Tetragonal Zn4AsI5 from first principles

Zn4AsI5 was derived from Mg4AsI5 (I4/mmm; itself a randomly generated crystal) by replacing Mg by Zn.

How was it computed?
We optimised the atoms and lattice with plane-wave PBE+D3(BJ) in VASP, keeping the symmetry.

Computing times, on virtual CPUs of a shared server
Method | k-points | One run
PBE+D3(BJ) (VASP) | 6×6×6 | 2.6 min on 2 CPUs
One run is the wall time to compute the 10-atom cell from scratch, at fixed geometry with those k-points, plus any analysis of its bands, orbitals and charges, which differs between methods.

A machine-learned potential finds that this structure, once disturbed, distorts and gains at least 201 meV per atom. The density of states is a broadened average over interpolated bands, and can be 20% or more from the value at the Fermi level itself. The orbitals' densities at the program's own Fermi level add up to more than the PBE+D3(BJ) density of states. Two such values in three are over 10% too low, and some by half. The formation energy's elemental references include the I2 molecule.

Where are the atoms?
The crystal is tetragonal (I4/mmm). Its primitive cell in extended XYZ format, in Å:
10
Lattice="-5.5381 0 0 0 5.5381 0 2.769 -2.769 -9.7897" pbc="T T T"
Zn -2.769 0 0
Zn 0 2.769 0
Zn -2.769 2.769 -2.452
Zn 0 0 -7.337
As -2.769 2.769 0
I 0 0 0
I -2.769 0 -2.95
I 0 2.769 -2.95
I -2.769 0 -6.84
I 0 2.769 -6.84

What does the calculation predict?
Property | PBE+D3(BJ)
Formation energy (eV/atom) | −0.387
Volume per atom (Å³) | 30.03
Density of states at E_F (states/eV per atom) | 0.22

It has no band gap in PBE+D3(BJ).